Relaxed structures from a DFT study of Hf on Ru's site at the prismatic ⟨a⟩ edge dislocation in Ru (P63/mmc)

They can include metastable forms and reference structures, such as a clean host or a free molecule. Learned potentials proposed many of the starting structures, and made any amorphous part.

The defect in the dipole's cell (HfRu647), relaxed in PBEsol with the first 426 atoms held:
648
Lattice="36.5623 0 0 1.2785 27.9945 0 0 0 8.4954" pbc="T T T"
Ru 19.19 1.385 0.001
Ru 16.396 1.511 0.001
Ru 13.59 1.647 0.001
Ru 35.95 1.571 0.001
Ru 2.203 1.706 0.001
Ru 5.069 1.844 0.001
Ru 10.767 1.772 0.001
Ru 7.897 1.909 0.001
Ru 20.654 3.629 0.001
Ru 23.401 3.554 0.001
Ru 17.89 3.741 0.001
Ru 31.65 3.666 0.001
Ru 34.426 3.784 0.001
Ru 0.657 3.914 0.001
Ru 15.121 3.865 0.001
Ru 12.313 3.998 0.001
Ru 3.474 4.056 0.001
Ru 9.509 4.143 0.001
Ru 6.395 4.243 0.001
Ru 22.066 5.915 0.001
Ru 24.777 5.869 0.001
Ru 27.488 5.876 0.001
Ru 30.207 5.932 0.001
Ru 19.352 6 0.001
Ru 32.933 6.026 0.001
Ru 16.627 6.112 0.001
Ru 35.669 6.143 0.001
Ru 13.882 6.231 0.001
Ru 1.887 6.271 0.001
Ru 4.671 6.44 0
Ru 8.126 6.424 0.002
Ru 11.076 6.373 0.001
Ru 23.445 8.224 0.001
Ru 26.122 8.202 0.002
Ru 28.802 8.229 0.001
Ru 20.774 8.295 0.001
Ru 31.477 8.304 0.001
Ru 18.115 8.397 0.001
Ru 34.137 8.417 0.001
Ru 15.479 8.521 0.001
Ru 36.764 8.554 0.001
Ru 2.775 8.739 0.001
Ru 12.884 8.674 0.001
Ru 5.314 8.927 0
Ru 10.343 8.872 0.001
Ru 7.816 8.973 0
Ru 24.787 10.545 0.002
Ru 27.44 10.544 0.001
Ru 22.142 10.601 0.001
Ru 30.089 10.6 0.002
Ru 19.509 10.702 0.001
Ru 32.725 10.705 0.001
Ru 16.89 10.828 0.001
Ru 35.343 10.842 0.001
Ru 1.378 11.002 0.001
Ru 14.286 10.968 0.001
Ru 11.699 11.111 0
Ru 3.963 11.15 0
Ru 9.12 11.232 0
Ru 6.54 11.268 0
Ru 20.863 13.015 0.002
Ru 18.256 13.143 0.001
Ru 15.657 13.281 0.001
Ru 36.562 13.297 0.001
Ru 2.6 13.446 0.001
Ru 13.059 13.422 0.001
Ru 10.453 13.534 0
Ru 5.211 13.555 0
Ru 7.834 13.588 0
Ru 19.609 15.453 0.001
Ru 17.01 15.596 0.001
Ru 1.245 15.732 0.001
Ru 14.404 15.726 0.001
Ru 3.868 15.844 0.001
Ru 11.784 15.834 0.001
Ru 6.508 15.903 0
Ru 9.151 15.898 0
Ru 18.384 17.911 0.001
Ru 15.769 18.034 0.001
Ru 2.503 18.141 0.001
Ru 13.133 18.141 0.001
Ru 5.159 18.216 0.001
Ru 7.822 18.243 0
Ru 10.483 18.217 0.001
Ru 17.189 20.329 0.001
Ru 14.523 20.439 0.001
Ru 3.776 20.514 0.001
Ru 11.845 20.524 0.001
Ru 6.469 20.566 0.001
Ru 9.158 20.57 0.001
Ru 15.982 22.708 0.001
Ru 13.249 22.813 0.001
Ru 5.077 22.868 0.001
Ru 7.804 22.904 0.001
Ru 10.526 22.884 0.001
Ru 17.467 24.945 0.001
Ru 3.651 25.136 0.001
Ru 14.694 25.067 0.001
Ru 6.417 25.216 0.001
Ru 9.171 25.229 0.001
Ru 11.925 25.176 0.001
Ru 18.981 27.157 0.001
Ru 16.175 27.292 0.001
Ru 2.173 27.36 0.001
Ru 13.38 27.418 0.001
Ru 4.981 27.483 0.001
Ru 10.567 27.534 0.001
Ru 7.786 27.562 0.001
Ru 17.763 0.703 2.125
Ru 14.957 0.839 2.125
Ru 0.827 0.902 2.125
Ru 3.659 1.037 2.125
Ru 12.157 0.965 2.125
Ru 6.496 1.134 2.125
Ru 9.307 1.102 2.125
Ru 22.014 2.82 2.125
Ru 19.245 2.928 2.125
Ru 16.472 3.05 2.125
Ru 33.07 2.978 2.125
Ru 35.86 3.106 2.125
Ru 2.108 3.243 2.125
Ru 13.678 3.187 2.125
Ru 10.872 3.315 2.124
Ru 4.968 3.399 2.125
Ru 7.934 3.515 2.124
Ru 23.413 5.112 2.125
Ru 26.134 5.093 2.125
Ru 28.861 5.13 2.125
Ru 20.689 5.183 2.125
Ru 31.595 5.213 2.125
Ru 17.957 5.288 2.125
Ru 34.339 5.323 2.125
Ru 0.541 5.446 2.125
Ru 15.217 5.404 2.125
Ru 12.43 5.527 2.125
Ru 3.346 5.568 2.125
Ru 6.318 5.638 2.125
Ru 9.603 5.611 2.124
Ru 24.779 7.427 2.125
Ru 27.469 7.432 2.125
Ru 22.092 7.472 2.125
Ru 30.161 7.484 2.125
Ru 19.414 7.556 2.125
Ru 32.845 7.577 2.125
Ru 16.748 7.666 2.125
Ru 35.508 7.695 2.125
Ru 1.57 7.84 2.125
Ru 14.112 7.795 2.125
Ru 4.108 8.04 2.125
Ru 6.596 8.019 2.122
Ru 11.534 7.96 2.124
Ru 9.025 8.075 2.125
Ru 23.453 9.779 2.125
Ru 26.115 9.755 2.125
Ru 28.778 9.782 2.125
Ru 20.803 9.855 2.125
Ru 31.433 9.858 2.125
Ru 18.169 9.961 2.125
Ru 34.069 9.974 2.125
Ru 15.552 10.085 2.125
Ru 36.681 10.11 2.125
Ru 12.957 10.219 2.124
Ru 2.706 10.267 2.124
Ru 5.28 10.43 2.124
Ru 10.38 10.374 2.124
Ru 7.823 10.495 2.124
Ru 22.152 12.162 2.125
Ru 19.533 12.269 2.125
Ru 16.926 12.399 2.125
Ru 35.298 12.409 2.125
Ru 14.328 12.541 2.125
Ru 1.331 12.571 2.125
Ru 3.927 12.704 2.124
Ru 11.735 12.678 2.124
Ru 6.529 12.803 2.124
Ru 9.135 12.777 2.124
Ru 20.877 14.573 2.125
Ru 18.28 14.714 2.125
Ru 15.679 14.852 2.125
Ru 2.579 14.997 2.124
Ru 13.073 14.981 2.124
Ru 5.198 15.096 2.124
Ru 7.83 15.126 2.124
Ru 10.457 15.081 2.124
Ru 17.046 17.167 2.125
Ru 14.427 17.294 2.125
Ru 3.847 17.399 2.124
Ru 11.796 17.395 2.124
Ru 6.497 17.454 2.124
Ru 9.149 17.451 2.124
Ru 18.457 19.474 2.125
Ru 15.822 19.598 2.125
Ru 13.163 19.7 2.124
Ru 5.136 19.769 2.124
Ru 7.815 19.795 2.124
Ru 10.493 19.772 2.124
Ru 17.312 21.883 2.125
Ru 14.585 21.995 2.125
Ru 3.73 22.066 2.125
Ru 6.45 22.121 2.124
Ru 9.16 22.127 2.124
Ru 11.872 22.081 2.124
Ru 16.049 24.255 2.125
Ru 5.052 24.422 2.124
Ru 10.537 24.442 2.125
Ru 13.284 24.367 2.125
Ru 7.796 24.463 2.124
Ru 17.544 26.485 2.125
Ru 14.748 26.611 2.125
Ru 3.606 26.682 2.125
Ru 11.949 26.733 2.125
Ru 6.4 26.777 2.125
Ru 9.174 26.795 2.124
Ru 19.19 1.385 4.249
Ru 16.396 1.511 4.249
Ru 13.59 1.647 4.249
Ru 35.95 1.571 4.249
Ru 2.203 1.706 4.249
Ru 5.069 1.844 4.248
Ru 10.767 1.772 4.249
Ru 7.897 1.909 4.248
Ru 20.654 3.629 4.249
Ru 23.401 3.554 4.249
Ru 17.89 3.741 4.249
Ru 31.65 3.666 4.249
Ru 34.426 3.784 4.249
Ru 0.657 3.914 4.249
Ru 15.121 3.864 4.249
Ru 12.313 3.998 4.249
Ru 3.474 4.056 4.248
Ru 9.509 4.143 4.249
Ru 6.395 4.243 4.249
Ru 22.066 5.915 4.249
Ru 24.777 5.869 4.249
Ru 27.488 5.876 4.249
Ru 30.207 5.932 4.249
Ru 19.352 6 4.249
Ru 32.933 6.026 4.249
Ru 16.627 6.112 4.249
Ru 35.669 6.143 4.249
Ru 13.882 6.231 4.248
Ru 1.887 6.271 4.248
Ru 4.671 6.439 4.248
Ru 8.126 6.424 4.25
Ru 11.076 6.373 4.249
Ru 23.445 8.224 4.249
Ru 26.122 8.202 4.249
Ru 28.802 8.229 4.249
Ru 20.774 8.295 4.249
Ru 31.477 8.304 4.249
Ru 18.115 8.397 4.249
Ru 34.137 8.417 4.249
Ru 15.479 8.521 4.249
Ru 36.764 8.554 4.249
Ru 2.775 8.739 4.248
Ru 12.884 8.674 4.248
Ru 5.314 8.927 4.248
Ru 10.343 8.872 4.249
Ru 7.816 8.973 4.247
Ru 24.787 10.545 4.249
Ru 27.44 10.544 4.249
Ru 22.142 10.601 4.249
Ru 30.089 10.6 4.249
Ru 19.509 10.702 4.249
Ru 32.725 10.705 4.249
Ru 16.89 10.828 4.249
Ru 35.343 10.842 4.249
Ru 1.378 11.002 4.248
Ru 14.286 10.968 4.249
Ru 11.699 11.111 4.248
Ru 3.963 11.15 4.248
Ru 9.12 11.232 4.248
Ru 6.54 11.268 4.248
Ru 20.863 13.015 4.249
Ru 18.256 13.143 4.249
Ru 15.657 13.281 4.249
Ru 36.562 13.297 4.249
Ru 2.6 13.446 4.248
Ru 13.059 13.422 4.248
Ru 10.453 13.534 4.248
Ru 5.211 13.555 4.248
Ru 7.834 13.588 4.248
Ru 19.609 15.453 4.249
Ru 17.01 15.596 4.249
Ru 1.245 15.732 4.248
Ru 14.404 15.726 4.248
Ru 3.868 15.844 4.248
Ru 11.784 15.834 4.248
Ru 6.508 15.903 4.248
Ru 9.151 15.898 4.248
Ru 18.384 17.911 4.249
Ru 15.769 18.034 4.249
Ru 2.503 18.141 4.248
Ru 13.133 18.141 4.248
Ru 5.159 18.216 4.248
Ru 7.822 18.243 4.248
Ru 10.483 18.217 4.248
Ru 17.189 20.329 4.249
Ru 14.523 20.439 4.248
Ru 3.776 20.514 4.248
Ru 11.845 20.524 4.248
Ru 6.469 20.566 4.248
Ru 9.158 20.57 4.248
Ru 15.982 22.708 4.249
Ru 13.249 22.813 4.248
Ru 5.077 22.868 4.248
Ru 7.804 22.904 4.248
Ru 10.526 22.884 4.248
Ru 17.467 24.945 4.249
Ru 3.651 25.136 4.249
Ru 14.694 25.067 4.249
Ru 6.417 25.216 4.248
Ru 9.171 25.229 4.248
Ru 11.925 25.176 4.248
Ru 18.981 27.157 4.249
Ru 16.175 27.292 4.249
Ru 2.173 27.36 4.249
Ru 13.38 27.418 4.249
Ru 4.981 27.483 4.249
Ru 10.567 27.534 4.248
Ru 7.786 27.562 4.248
Ru 17.763 0.703 6.373
Ru 14.957 0.839 6.372
Ru 0.827 0.902 6.372
Ru 3.659 1.037 6.372
Ru 12.157 0.965 6.373
Ru 6.496 1.134 6.372
Ru 9.307 1.102 6.372
Ru 22.014 2.82 6.373
Ru 19.245 2.928 6.373
Ru 16.472 3.05 6.373
Ru 33.07 2.978 6.373
Ru 35.86 3.106 6.372
Ru 2.108 3.243 6.372
Ru 13.678 3.187 6.373
Ru 10.872 3.315 6.372
Ru 4.968 3.399 6.372
Ru 7.934 3.515 6.372
Ru 23.413 5.112 6.373
Ru 26.134 5.093 6.373
Ru 28.861 5.13 6.373
Ru 20.689 5.183 6.373
Ru 31.595 5.213 6.373
Ru 17.957 5.288 6.373
Ru 34.339 5.323 6.372
Ru 0.541 5.446 6.372
Ru 15.217 5.404 6.373
Ru 12.43 5.527 6.373
Ru 3.346 5.568 6.373
Ru 6.318 5.638 6.373
Ru 9.602 5.611 6.372
Ru 24.779 7.427 6.373
Ru 27.469 7.432 6.373
Ru 22.092 7.472 6.373
Ru 30.161 7.484 6.373
Ru 19.414 7.556 6.373
Ru 32.845 7.577 6.372
Ru 16.748 7.666 6.373
Ru 35.508 7.695 6.373
Ru 1.57 7.84 6.373
Ru 14.112 7.795 6.372
Ru 4.108 8.04 6.372
Ru 6.596 8.019 6.37
Ru 11.534 7.96 6.372
Ru 9.025 8.075 6.372
Ru 23.453 9.779 6.373
Ru 26.115 9.755 6.373
Ru 28.778 9.782 6.373
Ru 20.803 9.855 6.373
Ru 31.433 9.858 6.373
Ru 18.169 9.961 6.373
Ru 34.069 9.974 6.373
Ru 15.552 10.085 6.372
Ru 36.681 10.11 6.372
Ru 12.957 10.219 6.372
Ru 2.706 10.267 6.372
Ru 5.28 10.43 6.371
Ru 10.38 10.374 6.372
Ru 7.823 10.495 6.371
Ru 22.152 12.162 6.373
Ru 19.533 12.269 6.373
Ru 16.926 12.399 6.372
Ru 35.298 12.409 6.372
Ru 14.328 12.541 6.372
Ru 1.331 12.571 6.372
Ru 3.927 12.704 6.372
Ru 11.735 12.678 6.372
Ru 6.529 12.803 6.371
Ru 9.135 12.777 6.371
Ru 20.877 14.573 6.373
Ru 18.28 14.714 6.372
Ru 15.679 14.852 6.372
Ru 2.579 14.997 6.372
Ru 13.073 14.981 6.372
Ru 5.198 15.096 6.371
Ru 7.83 15.126 6.372
Ru 10.457 15.081 6.371
Ru 17.046 17.167 6.372
Ru 14.427 17.294 6.372
Ru 3.847 17.399 6.372
Ru 11.796 17.395 6.372
Ru 6.497 17.454 6.372
Ru 9.149 17.451 6.372
Ru 18.457 19.474 6.373
Ru 15.822 19.598 6.372
Ru 13.163 19.7 6.372
Ru 5.136 19.769 6.372
Ru 7.815 19.795 6.372
Ru 10.493 19.772 6.372
Ru 17.312 21.883 6.372
Ru 14.585 21.995 6.372
Ru 3.73 22.066 6.372
Ru 6.45 22.121 6.372
Ru 9.16 22.127 6.372
Ru 11.872 22.081 6.372
Ru 16.049 24.255 6.372
Ru 5.052 24.422 6.372
Ru 10.537 24.442 6.372
Ru 13.284 24.367 6.372
Ru 7.796 24.463 6.372
Ru 17.544 26.485 6.372
Ru 14.748 26.611 6.372
Ru 3.606 26.682 6.372
Ru 11.949 26.733 6.372
Ru 6.4 26.777 6.372
Ru 9.174 26.795 6.372
Ru 24.763 1.194 0.001
Ru 27.531 1.198 0.001
Ru 21.97 1.282 0.001
Ru 30.308 1.28 0.002
Ru 33.13 1.438 0.002
Ru 26.144 3.527 0.001
Ru 28.886 3.564 0.002
Ru 23.481 12.923 0.002
Ru 26.106 12.875 0.002
Ru 28.74 12.896 0.001
Ru 31.362 12.991 0.001
Ru 33.967 13.132 0.002
Ru 24.808 15.238 0.001
Ru 27.417 15.188 0.002
Ru 22.207 15.324 0.001
Ru 30.022 15.275 0.001
Ru 32.618 15.417 0.001
Ru 35.208 15.581 0.001
Ru 26.149 17.527 0.004
Ru 28.694 17.526 0
Ru 23.573 17.649 0.001
Ru 31.256 17.707 0.006
Ru 20.992 17.779 0.002
Ru 33.84 17.871 0.001
Ru 36.442 18.02 0.002
Ru 24.954 19.883 0.005
Ru 27.439 19.992 0.002
Ru 22.434 20.074 0.003
Ru 32.41 20.14 0.001
Ru 19.829 20.199 0.001
Ru 1.103 20.422 0.001
Ru 24.237 22.382 0.001
Ru 21.436 22.478 0.002
Ru 33.421 22.544 0
Ru 18.704 22.591 0.001
Ru 36.182 22.675 0.001
Ru 2.347 22.788 0.001
Ru 28.834 24.381 0.042
Ru 23.016 24.699 0.002
Ru 20.225 24.824 0
Ru 34.642 24.886 0.003
Ru 37.437 25.025 0
Ru 27.432 26.829 0.004
Ru 30.22 26.884 0.002
Ru 21.756 27.045 0.001
Ru 33.117 27.087 0
Ru 35.919 27.227 0.001
Ru 26.156 0.413 2.125
Ru 23.34 0.484 2.125
Ru 28.919 0.465 2.125
Ru 20.549 0.59 2.125
Ru 31.758 0.624 2.125
Ru 34.572 0.769 2.125
Ru 24.77 2.762 2.125
Ru 27.523 2.768 2.125
Ru 30.281 2.842 2.125
Ru 24.785 12.101 2.125
Ru 27.429 12.095 2.125
Ru 30.07 12.15 2.125
Ru 32.694 12.26 2.125
Ru 26.107 14.418 2.125
Ru 28.733 14.434 2.126
Ru 23.489 14.473 2.125
Ru 31.346 14.538 2.125
Ru 33.945 14.692 2.125
Ru 36.54 14.854 2.125
Ru 27.425 16.724 2.125
Ru 24.841 16.794 2.125
Ru 30.005 16.816 2.126
Ru 22.252 16.894 2.125
Ru 19.658 17.033 2.125
Ru 32.582 16.989 2.125
Ru 35.174 17.141 2.125
Ru 1.22 17.291 2.125
Ru 26.191 19.039 2.125
Ru 28.695 19.053 2.125
Ru 23.638 19.177 2.125
Ru 31.203 19.242 2.126
Ru 21.074 19.334 2.125
Ru 33.769 19.427 2.125
Ru 36.381 19.579 2.125
Ru 2.467 19.692 2.125
Ru 25.473 21.489 2.124
Ru 22.773 21.667 2.125
Hf 28.914 21.732 2.125
Ru 32.161 21.667 2.126
Ru 20.015 21.759 2.125
Ru 34.849 21.856 2.125
Ru 1.019 21.97 2.125
Ru 27.132 23.784 2.125
Ru 24.386 23.904 2.125
Ru 30.553 23.898 2.125
Ru 21.561 24.012 2.125
Ru 18.804 24.133 2.125
Ru 33.272 24.078 2.126
Ru 36.092 24.214 2.125
Ru 2.29 24.334 2.125
Ru 28.821 26.039 2.125
Ru 25.956 26.147 2.125
Ru 23.121 26.247 2.125
Ru 31.725 26.274 2.126
Ru 20.327 26.361 2.125
Ru 34.555 26.423 2.125
Ru 37.362 26.561 2.125
Ru 24.763 1.194 4.249
Ru 27.532 1.198 4.249
Ru 21.97 1.282 4.249
Ru 30.308 1.28 4.249
Ru 33.13 1.438 4.248
Ru 26.144 3.527 4.249
Ru 28.886 3.565 4.249
Ru 23.481 12.923 4.248
Ru 26.106 12.875 4.248
Ru 28.74 12.896 4.25
Ru 31.362 12.991 4.249
Ru 33.966 13.133 4.248
Ru 24.808 15.238 4.249
Ru 27.417 15.188 4.248
Ru 22.207 15.324 4.249
Ru 30.022 15.276 4.25
Ru 32.618 15.417 4.249
Ru 35.208 15.581 4.249
Ru 26.149 17.527 4.246
Ru 23.572 17.649 4.25
Ru 31.256 17.707 4.245
Ru 20.992 17.779 4.249
Ru 33.84 17.871 4.248
Ru 36.442 18.02 4.248
Ru 24.953 19.884 4.246
Ru 27.438 19.99 4.247
Ru 22.433 20.073 4.247
Ru 32.41 20.14 4.249
Ru 19.829 20.199 4.249
Ru 1.103 20.422 4.249
Ru 24.238 22.382 4.249
Ru 21.436 22.478 4.248
Ru 18.705 22.591 4.249
Ru 36.181 22.675 4.249
Ru 2.347 22.788 4.249
Ru 28.832 24.381 4.207
Ru 23.016 24.699 4.248
Ru 20.226 24.824 4.249
Ru 34.642 24.886 4.248
Ru 37.437 25.025 4.25
Ru 27.432 26.829 4.247
Ru 30.22 26.884 4.248
Ru 21.756 27.045 4.248
Ru 35.919 27.227 4.25
Ru 28.694 17.526 4.251
Ru 29.884 19.96 4.305
Ru 35.016 20.297 4.251
Ru 27.08 22.313 4.292
Ru 30.706 22.36 4.289
Ru 33.422 22.544 4.251
Ru 25.826 24.599 4.268
Ru 31.852 24.749 4.258
Ru 24.563 26.937 4.255
Ru 33.117 27.087 4.25
Ru 26.156 0.412 6.373
Ru 23.342 0.487 6.373
Ru 28.922 0.468 6.373
Ru 20.549 0.589 6.373
Ru 31.761 0.628 6.373
Ru 34.571 0.77 6.373
Ru 24.772 2.76 6.373
Ru 27.523 2.769 6.373
Ru 30.28 2.842 6.373
Ru 24.785 12.102 6.373
Ru 27.428 12.094 6.373
Ru 30.07 12.149 6.373
Ru 32.695 12.26 6.373
Ru 26.105 14.413 6.373
Ru 28.733 14.436 6.373
Ru 23.488 14.471 6.373
Ru 31.347 14.539 6.373
Ru 33.947 14.689 6.373
Ru 36.541 14.854 6.373
Ru 27.419 16.717 6.373
Ru 24.839 16.789 6.373
Ru 30.003 16.825 6.373
Ru 22.251 16.893 6.373
Ru 19.658 17.033 6.373
Ru 32.581 16.981 6.373
Ru 35.174 17.143 6.373
Ru 1.22 17.291 6.372
Ru 26.177 19.02 6.372
Ru 28.653 19.054 6.373
Ru 23.636 19.18 6.373
Ru 31.215 19.223 6.373
Ru 21.074 19.334 6.373
Ru 33.769 19.428 6.373
Ru 36.382 19.577 6.373
Ru 2.468 19.692 6.372
Ru 25.457 21.471 6.373
Ru 29.197 21.581 6.376
Ru 22.776 21.667 6.373
Ru 32.135 21.679 6.373
Ru 20.014 21.759 6.373
Ru 34.852 21.855 6.373
Ru 1.019 21.97 6.373
Ru 27.28 23.744 6.372
Ru 24.373 23.896 6.372
Ru 30.484 23.912 6.373
Ru 21.568 24.012 6.373
Ru 18.803 24.132 6.372
Ru 33.281 24.078 6.373
Ru 36.086 24.215 6.373
Ru 2.292 24.334 6.373
Ru 28.815 26.034 6.373
Ru 25.99 26.137 6.373
Ru 23.119 26.243 6.373
Ru 31.719 26.278 6.373
Ru 20.329 26.361 6.372
Ru 34.551 26.421 6.373
Ru 37.362 26.561 6.373
Ru 29.884 19.959 8.441
Ru 35.016 20.297 8.494
Ru 27.08 22.314 8.455
Ru 30.707 22.361 8.457
Ru 25.824 24.599 8.479
Ru 31.852 24.749 8.488
Ru 24.563 26.937 8.49
